Relaxed structures from a DFT study of a vacancy of Se in free-standing monolayer SnSe (puckered)

They can include metastable forms and reference structures, such as a clean host or a free molecule. Learned potentials proposed many of the starting structures, and made any amorphous part.

A slab (Se49Sn50, charge +2), relaxed in r2SCAN+rVV10:
99
Lattice="20.8404 0 0 0 22.4615 0 0 0 19" pbc="T T F"
Sn 0.004 4.536 7.999
Sn 8.369 4.509 8.002
Sn 12.487 4.514 8.004
Sn 0.003 9.017 7.993
Sn 4.152 9.007 7.974
Sn 8.31 8.961 8.013
Sn 12.546 8.953 8.007
Sn 16.698 9.012 7.974
Sn 0.004 13.481 8.002
Sn 4.173 13.485 8.007
Sn 8.355 13.482 8.025
Sn 12.496 13.487 8.023
Sn 16.673 13.489 8.005
Sn 0.003 17.96 8.047
Sn 8.328 18.038 8.045
Sn 12.516 18.039 8.045
Sn 8.335 22.458 8.03
Sn 12.516 22.451 8.032
Sn 4.152 0.115 8.075
Sn 16.695 0.112 8.09
Sn 4.172 4.478 8.054
Sn 16.694 4.461 8.06
Sn 4.14 18.01 8.061
Sn 16.709 18.011 8.061
Se 6.182 7.037 8.238
Se 14.675 7.033 8.228
Se 10.426 7.134 8.249
Se 10.427 11.543 8.244
Se 1.953 2.541 8.269
Se 18.912 2.521 8.277
Se 10.428 2.638 8.321
Se 6.262 2.657 8.298
Se 14.591 2.659 8.301
Se 2.102 7.142 8.268
Se 18.745 7.147 8.268
Se 2.087 11.609 8.27
Se 6.291 11.634 8.27
Se 14.558 11.637 8.27
Se 18.762 11.611 8.266
Se 2.09 16.109 8.311
Se 18.759 16.106 8.31
Se 6.207 16.16 8.289
Se 10.422 16.192 8.313
Se 14.641 16.162 8.282
Se 10.424 20.587 8.317
Se 6.197 20.657 8.345
Se 1.896 20.887 8.35
Se 14.651 20.649 8.352
Se 18.945 20.877 8.369
Sn 20.838 0.158 9.289
Se 4.185 9.401 10.649
Se 16.662 9.406 10.649
Se 8.352 0.38 10.707
Se 12.5 0.379 10.707
Se 4.043 4.753 10.748
Se 8.343 4.93 10.68
Se 12.51 4.935 10.682
Se 0.003 4.988 10.674
Se 8.289 9.295 10.702
Se 12.567 9.288 10.698
Se 0.003 9.355 10.676
Se 0.005 13.843 10.684
Se 4.186 13.829 10.687
Se 16.662 13.832 10.686
Se 8.36 13.876 10.7
Se 12.491 13.886 10.698
Se 0.009 18.325 10.729
Se 8.294 18.39 10.727
Se 12.548 18.382 10.728
Se 16.769 18.438 10.74
Se 4.074 18.453 10.738
Se 4.177 0.532 10.757
Se 16.671 0.532 10.772
Se 16.816 4.745 10.752
Sn 2.274 2.544 10.949
Sn 2.057 6.842 10.946
Sn 6.327 6.804 10.9
Sn 10.427 6.794 10.939
Sn 14.531 6.806 10.892
Sn 18.795 6.843 10.945
Sn 10.426 11.165 10.9
Sn 2.092 11.251 10.943
Sn 6.225 11.271 10.945
Sn 14.621 11.271 10.946
Sn 18.755 11.256 10.94
Sn 14.585 15.723 10.947
Sn 10.427 2.236 10.991
Sn 6.333 2.301 10.986
Sn 14.518 2.301 10.991
Sn 18.585 2.541 10.96
Sn 2.086 15.695 10.982
Sn 6.263 15.713 10.953
Sn 18.762 15.696 10.981
Sn 10.425 15.78 10.979
Sn 2.039 20.239 11.008
Sn 10.421 20.223 10.997
Sn 18.807 20.22 11.026
Sn 6.254 20.287 11.011
Sn 14.593 20.275 11.017

A slab (Se49Sn50, charge +2), relaxed in r2SCAN+rVV10:
99
Lattice="20.8404 0 0 0 22.4615 0 0 0 19" pbc="T T F"
Sn 0.011 4.536 7.999
Sn 8.373 4.507 8.011
Sn 12.493 4.508 8.012
Sn 0.009 9.015 7.997
Sn 4.159 9.007 7.979
Sn 8.314 8.95 8.016
Sn 12.548 8.95 8.014
Sn 16.704 9.01 7.982
Sn 0.011 13.478 8.001
Sn 4.183 13.483 8.008
Sn 8.362 13.482 8.032
Sn 12.499 13.482 8.033
Sn 16.679 13.485 8.01
Sn 0.009 17.952 8.047
Sn 8.342 22.453 8.035
Sn 12.523 22.452 8.037
Sn 4.164 0.113 8.076
Sn 16.703 0.111 8.086
Sn 4.173 4.471 8.059
Sn 16.693 4.462 8.065
Sn 4.146 18.008 8.068
Sn 8.336 18.038 8.051
Sn 12.525 18.039 8.052
Sn 16.716 18.006 8.068
Se 6.186 7.03 8.241
Se 14.679 7.031 8.238
Se 1.952 2.532 8.269
Se 18.915 2.525 8.274
Se 10.434 2.635 8.326
Se 6.266 2.655 8.302
Se 14.597 2.652 8.306
Se 2.11 7.142 8.272
Se 10.432 7.125 8.255
Se 18.75 7.144 8.273
Se 10.431 11.54 8.256
Se 2.095 11.606 8.27
Se 6.299 11.632 8.275
Se 14.562 11.632 8.276
Se 18.768 11.607 8.271
Se 2.097 16.103 8.314
Se 18.763 16.1 8.313
Se 6.214 16.16 8.292
Se 10.431 16.193 8.319
Se 14.647 16.16 8.292
Se 10.431 20.584 8.321
Se 1.909 20.879 8.345
Se 14.66 20.65 8.355
Se 6.203 20.651 8.35
Se 18.955 20.876 8.36
Sn 0.014 0.157 9.275
Se 8.357 0.377 10.71
Se 12.506 0.376 10.712
Se 8.348 4.926 10.689
Se 12.516 4.929 10.689
Se 0.01 4.987 10.675
Se 8.291 9.286 10.705
Se 12.572 9.283 10.704
Se 0.011 9.353 10.679
Se 4.194 9.4 10.654
Se 16.669 9.403 10.657
Se 0.012 13.838 10.684
Se 4.194 13.825 10.689
Se 16.667 13.825 10.692
Se 8.366 13.881 10.706
Se 12.496 13.883 10.707
Se 0.012 18.318 10.728
Se 4.08 18.445 10.746
Se 8.301 18.386 10.733
Se 12.556 18.384 10.734
Se 16.778 18.437 10.746
Se 4.179 0.529 10.758
Se 16.682 0.529 10.767
Se 4.045 4.746 10.753
Se 16.822 4.741 10.757
Sn 6.324 6.795 10.904
Sn 10.431 6.79 10.945
Sn 14.535 6.802 10.901
Sn 10.43 11.152 10.911
Sn 2.1 11.251 10.944
Sn 6.234 11.268 10.95
Sn 18.762 11.254 10.945
Sn 10.432 2.233 10.995
Sn 6.335 2.298 10.99
Sn 14.528 2.297 10.995
Sn 2.271 2.539 10.95
Sn 18.597 2.534 10.956
Sn 2.062 6.842 10.951
Sn 18.798 6.84 10.951
Sn 14.627 11.269 10.952
Sn 2.094 15.69 10.985
Sn 6.27 15.715 10.957
Sn 14.591 15.717 10.957
Sn 18.769 15.69 10.985
Sn 10.43 15.782 10.984
Sn 2.044 20.233 11.003
Sn 10.429 20.223 11.002
Sn 18.817 20.221 11.016
Sn 6.257 20.282 11.017
Sn 14.603 20.277 11.021

A slab (Se49Sn50, charge +2), relaxed in r2SCAN+rVV10:
99
Lattice="20.8404 0 0 0 22.4615 0 0 0 19" pbc="T T F"
Sn 20.834 0.018 7.706
Sn 8.345 -0.002 8.305
Sn 4.198 0.139 8.332
Sn 16.639 0.138 8.328
Sn 4.174 4.497 8.335
Sn 8.368 4.534 8.314
Sn 12.472 4.535 8.315
Sn 16.67 4.494 8.339
Sn 0.003 4.552 8.281
Sn 0.002 9.027 8.31
Sn 4.151 9.016 8.306
Sn 16.695 9.015 8.306
Sn 0.002 13.474 8.309
Sn 4.178 13.485 8.324
Sn 8.362 13.472 8.349
Sn 12.484 13.474 8.349
Sn 16.666 13.485 8.323
Sn 0.002 17.938 8.316
Sn 4.15 17.993 8.332
Sn 8.328 18.022 8.345
Sn 12.514 18.022 8.344
Sn 16.692 17.992 8.331
Sn 12.495 22.459 8.304
Sn 8.296 8.967 8.352
Sn 12.551 8.963 8.352
Se 1.958 2.563 8.556
Se 18.899 2.551 8.561
Se 6.272 2.682 8.592
Se 10.421 2.657 8.621
Se 14.571 2.683 8.592
Se 6.168 7.037 8.589
Se 14.682 7.03 8.588
Se 2.102 7.156 8.586
Se 10.423 7.158 8.585
Se 18.742 7.156 8.587
Se 10.424 11.533 8.615
Se 2.088 11.611 8.596
Se 6.291 11.634 8.608
Se 14.554 11.635 8.608
Se 18.756 11.61 8.595
Se 2.088 16.102 8.603
Se 18.756 16.103 8.603
Se 6.208 16.153 8.628
Se 10.421 16.179 8.626
Se 14.635 16.152 8.628
Se 10.421 20.584 8.605
Se 6.208 20.659 8.613
Se 14.632 20.659 8.612
Se 18.872 20.85 8.604
Se 1.962 20.859 8.616
Se 8.352 0.382 10.98
Se 12.491 0.383 10.98
Se 4.194 0.533 11.008
Se 16.649 0.53 11.005
Se 4.034 4.748 11.041
Se 16.814 4.742 11.043
Se 8.344 4.931 10.996
Se 12.5 4.93 10.997
Se 0.002 4.985 10.956
Se 8.281 9.297 11.038
Se 12.567 9.293 11.037
Se 0.002 9.357 10.992
Se 4.181 9.405 10.981
Se 16.663 9.405 10.98
Se 4.176 13.843 11.002
Se 16.669 13.843 11.001
Se 0.001 13.856 10.987
Se 8.359 13.886 11.018
Se 12.485 13.888 11.018
Se 0.001 18.341 10.985
Se 8.292 18.398 11.019
Se 12.551 18.397 11.018
Se 4.064 18.48 11.003
Se 16.779 18.48 11.002
Sn 2.272 2.525 11.215
Sn 18.574 2.518 11.219
Sn 6.304 6.78 11.248
Sn 14.541 6.778 11.247
Sn 10.421 2.238 11.287
Sn 6.34 2.303 11.277
Sn 14.504 2.302 11.277
Sn 2.052 6.831 11.262
Sn 10.422 6.798 11.272
Sn 18.792 6.83 11.263
Sn 10.424 11.153 11.274
Sn 2.088 11.254 11.271
Sn 6.226 11.267 11.283
Sn 14.619 11.268 11.283
Sn 18.756 11.254 11.27
Sn 2.084 15.707 11.28
Sn 6.264 15.717 11.293
Sn 14.581 15.717 11.293
Sn 18.76 15.708 11.28
Sn 10.422 15.784 11.294
Sn 10.421 20.229 11.289
Sn 2.01 20.257 11.27
Sn 6.242 20.293 11.285
Sn 14.6 20.292 11.284
Sn 18.831 20.259 11.261

A slab (Se49Sn50, charge +2, net moment 2 μB), relaxed in r2SCAN+rVV10:
99
Lattice="20.8404 0 0 0 22.4615 0 0 0 19" pbc="T T F"
Sn 0 4.598 7.97
Sn 4.17 9.047 8.047
Sn 16.671 9.047 8.046
Sn 0 9.055 8.036
Sn 0.001 13.522 8.034
Sn 0 17.997 8.031
Sn 8.337 0.034 8.097
Sn 12.504 0.034 8.097
Sn 4.169 0.08 8.052
Sn 16.673 0.08 8.052
Se 2.066 2.675 8.146
Se 18.775 2.674 8.147
Sn 4.194 4.56 8.073
Sn 8.359 4.555 8.097
Sn 12.483 4.555 8.097
Sn 16.647 4.559 8.074
Sn 8.324 9.028 8.125
Sn 12.517 9.027 8.125
Sn 4.175 13.53 8.054
Sn 8.352 13.514 8.097
Sn 12.49 13.513 8.097
Sn 16.666 13.529 8.053
Sn 4.161 18.035 8.116
Sn 8.334 18.037 8.109
Sn 12.507 18.037 8.108
Sn 16.68 18.035 8.116
Se 6.273 2.687 8.295
Se 10.421 2.665 8.35
Se 14.568 2.687 8.295
Se 6.214 7.104 8.325
Se 14.627 7.104 8.325
Se 2.102 7.173 8.273
Se 10.421 7.175 8.332
Se 18.74 7.173 8.274
Se 2.088 11.644 8.272
Se 10.421 11.578 8.349
Se 18.754 11.644 8.272
Se 6.275 11.66 8.312
Se 14.566 11.66 8.312
Se 2.093 16.138 8.289
Se 18.748 16.138 8.288
Se 6.235 16.157 8.333
Se 10.421 16.177 8.35
Se 14.607 16.157 8.332
Se 6.228 20.645 8.338
Se 10.421 20.614 8.331
Se 14.614 20.645 8.337
Se 2.03 20.714 8.285
Se 18.812 20.715 8.286
Sn 0.001 0.128 8.632
Se 4.156 0.526 10.722
Se 16.685 0.526 10.722
Se 0 4.973 10.654
Se 0 9.39 10.718
Se 4.166 9.421 10.725
Se 16.676 9.421 10.725
Se 0 13.883 10.719
Se 4.161 13.879 10.741
Se 16.68 13.879 10.74
Se 0.001 18.37 10.711
Se 8.342 0.408 10.769
Se 12.499 0.408 10.769
Sn 2.178 2.469 10.815
Sn 18.664 2.468 10.815
Se 4.043 4.774 10.781
Se 16.798 4.774 10.782
Se 8.332 4.936 10.779
Se 12.509 4.936 10.779
Se 8.292 9.35 10.813
Se 12.549 9.35 10.813
Se 8.345 13.893 10.775
Se 12.497 13.893 10.775
Se 4.118 18.427 10.798
Se 8.311 18.408 10.79
Se 12.53 18.408 10.789
Se 16.724 18.427 10.797
Sn 2.082 11.292 10.944
Sn 18.76 11.292 10.944
Sn 6.292 2.321 10.985
Sn 10.421 2.269 11.03
Sn 14.549 2.321 10.985
Sn 2.057 6.826 10.952
Sn 6.259 6.771 10.985
Sn 10.42 6.816 11.014
Sn 14.583 6.771 10.985
Sn 18.784 6.826 10.952
Sn 10.421 11.219 11.018
Sn 6.228 11.296 10.984
Sn 14.613 11.295 10.984
Sn 2.076 15.767 10.962
Sn 6.249 15.76 11.002
Sn 10.421 15.78 11.017
Sn 14.593 15.759 11.002
Sn 18.765 15.767 10.961
Sn 2.039 20.288 10.951
Sn 6.243 20.284 11.017
Sn 10.421 20.269 11.017
Sn 14.599 20.284 11.016
Sn 18.803 20.288 10.952

A slab (Se49Sn50), relaxed in r2SCAN+rVV10:
99
Lattice="20.8404 0 0 0 22.4615 0 0 0 19" pbc="T T F"
Sn 12.536 4.542 7.928
Sn 4.323 4.611 7.949
Sn 8.447 4.581 7.93
Sn 4.065 8.965 7.9
Sn 16.73 8.963 7.888
Sn 20.817 8.985 7.934
Sn 12.572 9.117 7.889
Sn 8.486 9.18 7.901
Sn 12.492 13.409 7.921
Sn 0.006 13.539 7.942
Sn 16.734 13.535 7.949
Sn 4.112 13.599 7.926
Sn 8.188 13.691 7.906
Sn 8.347 17.925 7.944
Sn 8.367 0.01 7.981
Sn 12.55 0.03 8
Sn 16.621 4.592 7.967
Sn 12.508 18.044 7.974
Sn 16.657 17.982 8.03
Sn 4.037 18.23 8.02
Sn 16.753 0.093 8.069
Sn 0.018 4.157 8.078
Se 5.992 6.874 8.111
Se 10.453 7.272 8.14
Se 10.322 11.469 8.067
Se 6.187 11.749 8.13
Se 14.636 11.655 8.143
Sn 20.793 18.138 8.066
Sn 4.136 22.44 8.058
Se 6.358 2.748 8.206
Se 10.46 2.674 8.237
Se 2.033 7.128 8.197
Se 18.786 7.075 8.189
Se 14.6 7.196 8.199
Se 2.064 11.659 8.169
Se 18.781 11.661 8.204
Se 6.362 16 8.17
Se 10.498 16.132 8.197
Se 14.581 16.105 8.176
Se 1.997 16.27 8.238
Se 10.451 20.615 8.236
Se 14.56 2.672 8.264
Se 18.59 2.695 8.335
Se 18.739 16.161 8.275
Se 2.248 20.44 8.279
Se 6.291 20.628 8.286
Se 14.642 20.649 8.31
Se 19.025 20.989 8.545
Se 1.365 1.757 8.643
Sn 20.582 0.146 10.142
Se 4.143 9.43 10.549
Se 16.72 9.385 10.549
Se 8.393 0.436 10.639
Se 3.878 4.567 10.598
Se 12.499 5 10.578
Se 16.6 4.966 10.63
Se 8.406 5.053 10.591
Se 8.128 9.272 10.561
Se 0.011 9.377 10.603
Se 12.524 9.464 10.562
Se 12.46 13.724 10.588
Se 8.418 13.796 10.574
Se 0.002 13.895 10.613
Se 4.115 13.944 10.597
Se 16.663 13.872 10.631
Se 8.402 18.299 10.622
Se 12.525 18.38 10.648
Se 12.505 0.415 10.669
Se 4.316 0.473 10.724
Se 16.593 0.476 10.731
Se 20.793 4.86 10.685
Sn 10.391 11.35 10.738
Se 4.322 18.187 10.682
Se 16.619 18.333 10.699
Sn 6.389 6.93 10.77
Sn 10.509 6.908 10.822
Sn 2.065 11.282 10.832
Sn 6.153 11.333 10.786
Sn 14.641 11.258 10.821
Sn 14.549 15.662 10.835
Sn 6.164 15.884 10.842
Se 20.788 18.426 10.761
Sn 6.389 2.342 10.88
Sn 10.46 2.297 10.902
Sn 14.553 2.345 10.941
Sn 2 6.686 10.861
Sn 18.724 6.757 10.867
Sn 14.581 6.868 10.875
Sn 18.789 11.243 10.866
Sn 10.38 15.681 10.856
Sn 18.765 15.722 10.925
Sn 2.068 15.821 10.892
Sn 6.284 20.109 10.937
Sn 10.429 20.219 10.897
Sn 1.849 20.509 10.925
Sn 18.683 2.254 11.016
Sn 14.541 20.271 10.96
Sn 2.328 2.331 11.112
Sn 18.658 20.12 11.099

A slab (Se49Sn50), relaxed in r2SCAN+rVV10:
99
Lattice="20.8404 0 0 0 22.4615 0 0 0 19" pbc="T T F"
Sn 0 4.559 7.912
Sn -0.002 17.951 8.014
Sn 4.157 22.455 7.967
Sn 16.683 22.456 7.972
Sn 8.331 0.028 8.086
Sn 12.51 0.027 8.085
Se 2.08 2.678 8.14
Se 18.761 2.676 8.138
Sn 8.34 4.516 8.091
Sn 12.501 4.517 8.091
Sn 4.19 4.55 8.056
Sn 16.65 4.551 8.057
Sn 0.001 9.035 8.085
Sn 4.183 9.024 8.11
Sn 16.659 9.025 8.11
Sn 0 13.502 8.107
Sn 4.185 13.505 8.126
Sn 16.656 13.504 8.127
Sn 4.146 18.028 8.13
Sn 8.335 18.024 8.145
Sn 12.505 18.024 8.146
Sn 16.694 18.027 8.131
Sn 0.001 0.223 8.164
Sn 8.349 9.01 8.156
Sn 12.493 9.009 8.158
Sn 8.337 13.527 8.179
Sn 12.503 13.527 8.176
Se 2.018 20.675 8.23
Se 18.823 20.68 8.243
Se 10.42 2.643 8.334
Se 6.242 2.654 8.283
Se 14.599 2.656 8.287
Se 2.09 7.162 8.31
Se 18.752 7.164 8.314
Se 2.099 16.11 8.339
Se 18.74 16.108 8.34
Se 6.241 20.613 8.335
Se 14.6 20.612 8.337
Se 6.259 7.142 8.374
Se 10.42 7.125 8.399
Se 14.583 7.14 8.375
Se 2.096 11.642 8.365
Se 6.274 11.638 8.41
Se 14.565 11.638 8.409
Se 18.745 11.64 8.365
Se 10.42 11.661 8.419
Se 6.229 16.173 8.398
Se 10.42 16.156 8.426
Se 14.612 16.172 8.397
Se 10.421 20.628 8.362
Se 4.063 0.409 10.623
Se 16.777 0.414 10.628
Se 0.001 4.849 10.596
Se 8.302 0.424 10.742
Se 12.537 0.423 10.742
Sn 1.703 1.936 10.675
Sn 19.127 1.951 10.678
Se 4.13 4.837 10.726
Se 16.715 4.834 10.727
Se 0 18.357 10.664
Se 8.316 4.853 10.765
Se 12.524 4.854 10.765
Se 0 9.387 10.754
Se 4.165 9.374 10.779
Se 8.342 9.375 10.823
Se 12.499 9.373 10.824
Se 16.677 9.373 10.779
Se 0 13.88 10.77
Se 4.167 13.892 10.791
Se 8.325 13.922 10.843
Se 12.516 13.922 10.841
Se 16.673 13.891 10.792
Se 4.091 18.448 10.8
Se 8.313 18.43 10.808
Se 12.527 18.43 10.809
Se 16.748 18.446 10.8
Sn 6.162 2.277 10.944
Sn 14.676 2.277 10.948
Sn 2.016 20.31 10.878
Sn 18.823 20.305 10.89
Sn 10.42 2.267 11.001
Sn 2.056 6.711 10.963
Sn 6.205 6.702 11.035
Sn 14.638 6.7 11.035
Sn 18.787 6.71 10.967
Sn 2.083 11.247 11.03
Sn 18.758 11.247 11.03
Sn 2.072 15.76 11.012
Sn 18.768 15.759 11.013
Sn 6.218 20.298 11.01
Sn 10.419 20.288 11.036
Sn 14.622 20.299 11.011
Sn 10.42 6.708 11.055
Sn 6.248 11.235 11.07
Sn 10.421 11.238 11.082
Sn 14.593 11.234 11.069
Sn 6.231 15.775 11.06
Sn 10.42 15.783 11.088
Sn 14.609 15.775 11.06

A slab (Se49Sn50), relaxed in r2SCAN+rVV10:
99
Lattice="20.8404 0 0 0 22.4615 0 0 0 19" pbc="T T F"
Sn 20.826 4.551 7.911
Sn 4.171 4.539 8.039
Sn 16.64 4.537 8.047
Sn 20.824 17.944 8.02
Sn 4.142 22.442 7.971
Sn 16.667 22.446 7.976
Sn 8.317 0.017 8.079
Sn 12.495 0.016 8.081
Sn 20.826 0.199 8.146
Se 2.061 2.666 8.13
Se 18.75 2.662 8.134
Sn 8.324 4.505 8.077
Sn 12.489 4.505 8.081
Sn 4.167 9.018 8.098
Sn 8.332 8.999 8.144
Sn 12.481 8.997 8.149
Sn 16.643 9.018 8.103
Sn 20.824 9.029 8.077
Sn 4.17 13.498 8.124
Sn 16.639 13.498 8.13
Sn 20.824 13.496 8.108
Sn 4.131 18.018 8.136
Sn 8.321 18.015 8.147
Sn 16.679 18.019 8.14
Sn 8.325 13.52 8.175
Sn 12.488 13.519 8.176
Sn 12.491 18.016 8.15
Se 2.006 20.66 8.238
Se 18.806 20.664 8.242
Se 6.224 2.643 8.272
Se 10.407 2.633 8.325
Se 14.587 2.642 8.28
Se 2.072 7.155 8.302
Se 18.735 7.158 8.306
Se 2.084 16.1 8.342
Se 18.724 16.099 8.345
Se 6.226 20.603 8.334
Se 14.586 20.603 8.337
Se 6.242 7.132 8.359
Se 10.406 7.113 8.383
Se 14.571 7.129 8.366
Se 2.079 11.635 8.36
Se 6.262 11.631 8.401
Se 14.548 11.631 8.408
Se 18.729 11.634 8.364
Se 10.407 11.653 8.415
Se 10.406 16.149 8.428
Se 6.214 16.163 8.401
Se 14.598 16.165 8.405
Se 10.406 20.617 8.359
Se 4.049 0.404 10.627
Se 16.762 0.403 10.633
Se 20.825 4.842 10.594
Se 8.289 0.418 10.734
Se 12.522 0.417 10.736
Sn 1.69 1.92 10.664
Sn 19.13 1.917 10.665
Se 4.112 4.827 10.709
Se 16.7 4.825 10.717
Se 20.826 9.375 10.746
Se 20.826 18.344 10.671
Se 8.298 4.843 10.75
Se 12.51 4.844 10.754
Se 4.15 9.363 10.767
Se 8.328 9.361 10.811
Se 12.482 9.358 10.816
Se 16.66 9.364 10.773
Se 4.154 13.879 10.789
Se 8.312 13.91 10.841
Se 12.499 13.913 10.842
Se 16.657 13.879 10.796
Se 20.826 13.87 10.772
Se 4.079 18.44 10.806
Se 8.297 18.424 10.809
Se 12.512 18.425 10.812
Se 16.734 18.441 10.809
Sn 6.15 2.274 10.935
Sn 14.663 2.271 10.942
Sn 2.004 20.296 10.886
Sn 18.811 20.298 10.889
Sn 10.405 2.261 10.993
Sn 2.041 6.703 10.955
Sn 6.186 6.691 11.02
Sn 10.404 6.698 11.039
Sn 14.623 6.689 11.026
Sn 18.771 6.702 10.959
Sn 2.069 11.235 11.024
Sn 18.743 11.234 11.028
Sn 2.06 15.747 11.015
Sn 18.752 15.748 11.018
Sn 6.207 20.292 11.01
Sn 10.405 20.285 11.034
Sn 14.607 20.295 11.013
Sn 6.234 11.223 11.061
Sn 10.404 11.223 11.077
Sn 14.576 11.22 11.067
Sn 6.219 15.761 11.062
Sn 10.406 15.773 11.089
Sn 14.592 15.762 11.066

A slab (Se49Sn50, charge +1, net moment 1 μB), relaxed in r2SCAN+rVV10:
99
Lattice="20.8404 0 0 0 22.4615 0 0 0 19" pbc="T T F"
Sn 4.197 0.01 7.93
Sn 0.009 4.572 7.927
Se 2.085 2.675 8.048
Sn 4.194 4.54 7.989
Sn 8.341 4.5 8.028
Sn 0.011 9.034 8.043
Sn 4.191 9.027 8.035
Sn 20.822 17.942 8.05
Sn 8.348 0.012 8.052
Sn 12.518 0.006 8.083
Sn 16.699 0.083 8.105
Sn 12.477 4.531 8.061
Sn 16.66 4.519 8.055
Sn 8.326 9.009 8.096
Sn 12.51 8.981 8.129
Sn 16.688 9.022 8.087
Sn 0 13.492 8.083
Sn 4.186 13.494 8.075
Sn 8.378 13.501 8.137
Sn 12.526 13.501 8.149
Sn 16.665 13.496 8.119
Sn 4.174 17.978 8.092
Sn 8.357 18.002 8.108
Sn 12.53 18.04 8.144
Se 6.247 2.635 8.236
Se 18.81 2.631 8.196
Sn 16.71 18.03 8.166
Se 2.044 20.64 8.164
Se 10.423 2.641 8.331
Se 14.573 2.677 8.329
Se 6.248 7.129 8.321
Se 10.411 7.14 8.344
Se 14.637 7.08 8.327
Se 2.107 7.17 8.263
Se 18.757 7.151 8.305
Se 2.092 11.627 8.328
Se 2.09 16.114 8.338
Se 6.243 20.62 8.32
Se 10.47 11.597 8.381
Se 14.573 11.619 8.399
Se 18.749 11.63 8.353
Se 6.296 11.652 8.354
Se 6.257 16.12 8.36
Se 18.736 16.09 8.371
Se 10.448 16.166 8.408
Se 14.641 16.187 8.407
Se 10.428 20.602 8.36
Se 14.637 20.641 8.396
Se 18.87 20.769 8.429
Sn 0.123 0.118 8.571
Se 4.078 0.445 10.598
Sn 1.807 2.001 10.628
Se 0.058 4.909 10.613
Se 8.299 0.414 10.715
Se 12.485 0.401 10.748
Se 4.102 4.798 10.671
Se 8.291 4.854 10.705
Se 12.479 4.926 10.74
Se 0.013 9.368 10.719
Se 4.186 9.386 10.711
Se 4.179 13.859 10.747
Se 0.011 18.339 10.716
Se 16.666 0.538 10.766
Se 16.809 4.764 10.765
Se 12.555 9.282 10.818
Se 8.334 9.367 10.773
Se 16.69 9.373 10.761
Se 0.013 13.859 10.755
Se 8.368 13.877 10.809
Se 12.524 13.906 10.817
Se 16.671 13.855 10.793
Se 4.109 18.429 10.76
Se 8.304 18.405 10.777
Se 12.531 18.418 10.817
Se 16.749 18.443 10.843
Sn 6.189 2.302 10.909
Sn 18.591 2.532 10.866
Sn 2.107 6.765 10.929
Sn 2.054 20.277 10.851
Sn 10.376 2.259 11
Sn 14.513 2.312 11.007
Sn 6.18 6.683 10.981
Sn 10.347 6.75 11.01
Sn 14.508 6.796 10.977
Sn 18.844 6.765 10.966
Sn 2.101 11.242 10.996
Sn 10.426 11.192 11.04
Sn 18.775 11.241 11.022
Sn 6.247 11.252 11.023
Sn 2.09 15.726 11.015
Sn 6.265 15.722 11.025
Sn 18.771 15.718 11.04
Sn 6.239 20.279 10.996
Sn 10.408 20.264 11.038
Sn 14.621 11.226 11.063
Sn 14.611 15.748 11.07
Sn 10.441 15.77 11.073
Sn 18.824 20.234 11.071
Sn 14.594 20.294 11.065

A slab (Se49Sn50, charge +1, net moment 1 μB), relaxed in r2SCAN+rVV10:
99
Lattice="20.8404 0 0 0 22.4615 0 0 0 19" pbc="T T F"
Sn 12.514 4.513 7.941
Sn 16.709 8.995 7.931
Sn 12.532 0.009 8.007
Sn 16.726 0.071 8.026
Sn 0.007 4.278 7.999
Sn 4.336 4.632 7.981
Sn 8.439 4.567 7.97
Sn 16.597 4.59 7.957
Sn 4.082 8.988 7.956
Sn 20.812 9.01 7.957
Sn 8.437 9.12 7.989
Sn 12.563 9.094 7.982
Sn 12.472 13.449 8.002
Sn 0.003 13.516 7.985
Sn 16.706 13.532 7.995
Sn 4.129 13.552 7.988
Sn 8.218 13.621 8.019
Sn 8.314 17.976 8.023
Sn 12.491 18.027 8.016
Sn 16.66 17.958 8.034
Sn 8.354 22.456 8.005
Se 18.614 2.693 8.143
Sn 20.825 18.069 8.062
Sn 4.068 18.186 8.102
Sn 4.123 22.455 8.052
Se 6.342 2.744 8.237
Se 14.56 2.653 8.238
Se 6.032 6.903 8.173
Se 18.757 7.102 8.203
Se 2.042 7.153 8.223
Se 14.593 7.182 8.25
Se 10.448 7.252 8.214
Se 10.285 11.515 8.185
Se 2.071 11.633 8.232
Se 6.218 11.705 8.242
Se 14.589 11.662 8.22
Se 14.57 16.099 8.245
Se 10.448 2.649 8.267
Se 18.766 11.655 8.253
Se 6.261 16.101 8.261
Se 10.445 16.149 8.288
Se 18.742 16.126 8.296
Se 2.051 16.22 8.293
Se 2.154 20.52 8.291
Se 6.255 20.621 8.338
Se 10.432 20.599 8.284
Se 14.639 20.636 8.31
Se 19.015 20.944 8.43
Se 1.446 1.92 8.52
Sn 20.749 0.082 9.868
Se 3.898 4.607 10.634
Se 16.664 4.874 10.649
Se 20.776 4.886 10.636
Se 8.402 5.011 10.642
Se 12.511 4.951 10.606
Se 4.142 9.4 10.62
Se 16.691 9.395 10.6
Se 20.834 9.363 10.634
Se 8.375 0.418 10.666
Se 12.515 0.4 10.678
Se 4.263 0.487 10.723
Se 16.638 0.502 10.693
Se 8.154 9.237 10.659
Se 12.511 9.445 10.663
Se 12.432 13.765 10.674
Se 0.004 13.876 10.659
Se 4.14 13.887 10.665
Se 8.347 13.877 10.698
Se 16.653 13.863 10.679
Se 8.356 18.34 10.705
Se 12.535 18.389 10.691
Se 16.678 18.366 10.701
Sn 18.738 2.257 10.786
Sn 6.385 6.883 10.843
Se 4.188 18.352 10.797
Se 20.814 18.374 10.753
Sn 6.365 2.326 10.914
Sn 10.459 2.27 10.937
Sn 14.551 2.338 10.921
Sn 1.989 6.72 10.884
Sn 14.61 6.783 10.913
Sn 18.73 6.774 10.88
Sn 10.504 6.855 10.894
Sn 18.773 11.241 10.918
Sn 2.059 11.259 10.901
Sn 6.159 11.28 10.902
Sn 10.416 11.272 10.852
Sn 14.641 11.281 10.899
Sn 14.546 15.666 10.91
Sn 6.223 15.781 10.918
Sn 2.059 20.28 10.939
Sn 10.381 15.742 10.951
Sn 18.769 15.723 10.958
Sn 2.076 15.761 10.954
Sn 6.284 20.212 11.005
Sn 10.429 20.229 10.955
Sn 18.713 20.163 11.039
Sn 14.566 20.27 10.97
Sn 2.292 2.394 11.069
